Relaxed point defects in Sr3Ga2O6 (I4/mmm)

Each is one defect in a periodic cell, named by the atoms that it adds and removes. Nearby atoms may have rearranged, and its site needn't be the most stable one. Unless it was free, the lattice is the bulk crystal's, which may come from another functional.

One interstitial Co atom (CoGa18O54Sr27, charge +3, atomic moments summing to 3.8 μB), relaxed in r2SCAN:
100
Lattice="11.5524 0 0 0 11.5524 0 5.7762 5.7762 10.084" pbc="T T T"
Sr 3.852 0.012 0.011
Sr 3.852 3.842 0.01
O 3.854 1.928 1.721
O 7.755 1.926 1.671
O 11.505 1.926 1.672
O 1.906 3.828 1.663
O 5.799 3.828 1.663
O 3.849 5.734 1.673
O 7.693 5.791 1.744
O 11.558 5.79 1.743
O 1.968 7.701 1.664
O 5.731 7.702 1.664
O 9.627 7.703 1.674
O 7.693 9.614 1.744
O 11.559 9.614 1.744
O 3.85 9.67 1.674
O 1.906 11.578 1.665
O 5.798 11.577 1.666
O 9.627 3.927 1.883
O 9.627 11.478 1.882
Ga 1.928 1.928 2.067
Ga 5.782 1.928 2.066
Ga 1.959 5.726 2.052
Ga 5.738 5.727 2.051
Ga 9.624 5.832 2.111
Ga 9.625 9.574 2.111
Ga 1.96 9.676 2.052
Ga 5.738 9.676 2.052
Ga 9.63 1.926 2.151
Sr 7.394 7.702 3.456
Sr 11.855 7.702 3.454
Sr 3.85 7.701 3.636
Sr 3.851 3.839 3.669
Sr 7.656 3.817 3.67
Sr 11.6 3.818 3.671
Sr 3.852 11.567 3.668
Sr 7.654 11.588 3.67
Sr 11.601 11.588 3.671
O 5.75 5.768 3.932
O 13.501 5.769 3.933
O 5.75 9.635 3.933
O 13.502 9.635 3.933
O 5.808 13.481 3.94
O 13.448 13.48 3.941
O 9.629 13.479 4.009
O 9.625 6.089 4.08
O 9.624 9.319 4.08
Co 9.626 7.704 5.04
O 8.011 7.702 5.999
O 11.241 7.702 5.999
O 7.697 3.825 6.147
O 11.563 3.827 6.148
O 3.852 3.879 6.137
O 3.852 7.699 6.068
O 3.852 11.519 6.137
O 7.697 11.579 6.146
O 11.563 11.579 6.147
Sr 5.744 5.728 6.408
Sr 13.513 5.728 6.408
Sr 5.743 9.674 6.408
Sr 13.513 9.674 6.408
Sr 5.765 13.476 6.41
Sr 9.63 13.48 6.442
Sr 13.492 13.478 6.41
Sr 9.629 5.471 6.623
Sr 9.628 9.935 6.624
Ga 15.405 7.699 7.926
Ga 7.756 7.704 7.967
Ga 11.497 7.705 7.968
Ga 15.403 11.548 8.011
Ga 7.655 11.591 8.027
Ga 11.604 11.591 8.028
Ga 7.656 15.368 8.028
Ga 11.604 15.37 8.028
Ga 15.404 15.402 8.011
O 5.852 7.701 8.196
O 13.403 7.702 8.195
O 7.718 5.77 8.335
O 11.54 5.772 8.336
O 7.716 9.636 8.335
O 11.54 9.637 8.335
O 15.404 5.825 8.407
O 9.627 7.704 8.405
O 15.404 9.574 8.406
O 5.753 11.532 8.412
O 13.503 11.531 8.415
O 9.629 11.598 8.415
O 7.661 13.479 8.406
O 11.596 13.48 8.406
O 15.403 13.476 8.356
O 5.754 15.424 8.413
O 9.629 15.361 8.416
O 13.503 15.424 8.415
Sr 13.493 5.792 10.081
Sr 17.315 5.791 10.081
Sr 13.494 9.612 10.081
Sr 17.314 9.613 10.08
Sr 9.627 13.479 10.082
Sr 13.488 13.478 10.069
Sr 17.318 13.478 10.067

One interstitial Co atom (CoGa18O54Sr27, charge +1), loosely relaxed in r2SCAN:
100
Lattice="11.5524 0 0 0 11.5524 0 5.7762 5.7762 10.084" pbc="T T T"
O 9.542 7.701 1.445
O 7.703 9.539 1.446
O 3.846 1.903 1.738
O 11.555 1.92 1.681
O 7.718 1.962 1.727
O 1.906 3.842 1.737
O 5.749 3.82 1.672
O 9.653 3.883 1.663
O 3.824 5.745 1.672
O 11.564 5.829 1.707
O 1.964 7.714 1.729
O 3.886 9.649 1.661
O 1.924 11.551 1.681
O 5.833 11.561 1.707
O 7.657 5.7 1.837
O 5.704 7.654 1.838
O 11.601 9.614 1.757
O 9.617 11.597 1.757
Ga 9.691 9.688 2.009
Ga 1.918 1.915 2.098
Ga 5.775 1.928 2.111
Ga 9.65 1.968 2.102
Ga 1.931 5.771 2.11
Ga 9.633 5.781 2.053
Ga 1.972 9.646 2.103
Ga 5.783 9.63 2.054
Ga 5.684 5.682 2.191
Sr 7.706 7.701 3.643
Sr 11.571 11.569 3.638
Sr 3.802 3.802 3.73
Sr 7.713 3.84 3.677
Sr 11.568 3.868 3.68
Sr 3.845 7.713 3.676
Sr 11.571 7.712 3.655
Sr 3.871 11.56 3.679
Sr 7.716 11.574 3.655
O 9.671 5.873 3.921
O 9.551 9.552 3.864
O 5.879 9.67 3.921
O 5.673 5.672 4.032
O 13.492 5.785 3.98
O 13.556 9.658 3.969
O 5.783 13.491 3.98
O 13.458 13.454 3.975
O 9.661 13.557 3.968
O 11.452 11.444 6.046
O 7.783 3.882 6.11
O 7.682 7.68 6.104
O 11.566 7.713 6.099
O 3.887 7.774 6.11
O 7.719 11.556 6.1
O 3.777 3.769 6.208
O 11.651 3.892 6.156
O 3.896 11.65 6.158
Sr 9.583 9.575 6.344
Sr 5.798 5.792 6.44
Sr 9.647 5.791 6.398
Sr 13.492 5.791 6.425
Sr 5.789 9.645 6.399
Sr 13.492 9.614 6.403
Sr 5.801 13.487 6.425
Sr 9.619 13.485 6.401
Sr 13.478 13.477 6.436
Ga 11.461 11.457 7.886
Ga 7.698 7.693 7.982
Ga 11.554 7.705 7.969
Ga 15.426 7.738 7.976
Ga 7.708 11.55 7.969
Ga 15.408 11.551 8.025
Ga 7.742 15.423 7.976
Ga 11.556 15.404 8.024
Ga 15.464 15.46 8.063
O 13.432 11.475 8.24
O 11.478 13.429 8.24
O 15.394 5.816 8.32
O 9.625 7.68 8.342
O 7.685 9.621 8.341
O 5.82 15.389 8.32
O 7.7 5.775 8.398
O 11.609 5.784 8.37
O 5.78 7.696 8.397
O 13.496 7.735 8.351
O 11.525 9.597 8.407
O 15.429 9.654 8.416
O 9.6 11.521 8.407
O 5.788 11.604 8.371
O 7.741 13.492 8.352
O 9.658 15.426 8.415
O 15.318 13.473 8.63
O 13.477 15.314 8.63
Sr 9.642 5.798 10.081
Sr 13.496 5.849 10.081
Sr 5.801 9.638 10.081
Sr 9.603 9.6 10.082
Sr 13.475 9.554 10.08
Sr 12.914 12.911 10.08
Sr 5.852 13.491 10.081
Sr 9.557 13.471 10.082
Co 14.549 14.545 10.079
Sr 17.325 17.321 10.08

One interstitial Co atom (CoGa18O54Sr27, charge +2, atomic moments summing to 2.9 μB), relaxed in r2SCAN:
100
Lattice="11.5524 0 0 0 11.5524 0 5.7762 5.7762 10.084" pbc="T T T"
Sr 3.852 0.017 0.009
Sr 3.852 3.836 0.009
O 3.852 1.926 1.728
O 7.742 1.926 1.677
O 11.517 1.926 1.676
O 1.908 3.828 1.675
O 5.794 3.83 1.673
O 3.849 5.739 1.668
O 7.686 5.791 1.725
O 11.564 5.79 1.722
O 1.964 7.7 1.678
O 5.734 7.701 1.675
O 9.625 7.703 1.666
O 7.686 9.614 1.724
O 11.563 9.613 1.723
O 3.849 9.664 1.668
O 1.908 11.572 1.676
O 5.793 11.573 1.676
O 9.626 3.906 1.837
O 9.626 11.498 1.836
Ga 1.922 1.924 2.078
Ga 5.783 1.926 2.073
Ga 9.63 1.925 2.14
Ga 1.952 5.735 2.053
Ga 5.745 5.735 2.055
Ga 9.625 5.824 2.119
Ga 9.624 9.583 2.12
Ga 1.951 9.664 2.054
Ga 5.744 9.666 2.054
Sr 7.423 7.702 3.486
Sr 11.822 7.701 3.493
Sr 3.85 7.702 3.64
Sr 3.851 3.835 3.666
Sr 7.678 3.839 3.669
Sr 11.575 3.839 3.669
Sr 3.848 11.568 3.668
Sr 7.68 11.566 3.668
Sr 11.575 11.566 3.669
O 5.745 5.768 3.935
O 13.506 5.768 3.934
O 5.746 9.637 3.935
O 13.505 9.635 3.934
O 5.814 13.478 3.947
O 9.629 6.003 4.037
O 9.628 9.403 4.037
O 9.626 13.481 4.002
O 13.44 13.479 3.951
Co 9.617 7.704 5.04
O 7.922 7.703 6.039
O 11.323 7.702 6.043
O 7.697 3.823 6.145
O 11.563 3.823 6.146
O 3.854 3.889 6.127
O 3.852 7.699 6.076
O 3.855 11.514 6.13
O 7.695 11.582 6.144
O 11.564 11.583 6.145
Sr 5.767 5.755 6.409
Sr 13.491 5.753 6.411
Sr 5.765 9.648 6.41
Sr 13.493 9.651 6.411
Sr 5.763 13.479 6.409
Sr 9.63 13.478 6.438
Sr 13.495 13.479 6.412
Sr 9.632 5.504 6.588
Sr 9.633 9.904 6.59
Ga 15.405 7.7 7.938
Ga 7.748 7.705 7.956
Ga 11.506 7.704 7.958
Ga 15.406 11.547 8.003
Ga 7.665 11.584 8.025
Ga 11.596 11.584 8.026
Ga 7.667 15.378 8.026
Ga 11.598 15.376 8.027
Ga 15.407 15.408 8
O 5.832 7.702 8.243
O 13.423 7.703 8.24
O 15.407 13.478 8.348
O 7.718 5.766 8.355
O 11.539 5.765 8.356
O 15.405 5.813 8.401
O 9.626 7.705 8.412
O 7.716 9.642 8.354
O 11.54 9.643 8.355
O 15.405 9.588 8.401
O 5.758 11.536 8.403
O 13.502 11.537 8.405
O 9.629 11.595 8.403
O 7.666 13.48 8.41
O 11.591 13.48 8.413
O 5.759 15.422 8.403
O 9.631 15.364 8.402
O 13.503 15.42 8.404
Sr 13.49 5.789 10.08
Sr 17.316 5.789 10.082
Sr 13.491 9.615 10.08
Sr 17.317 9.616 10.081
Sr 9.627 13.478 10.082
Sr 13.495 13.479 10.07
Sr 17.312 13.478 10.07
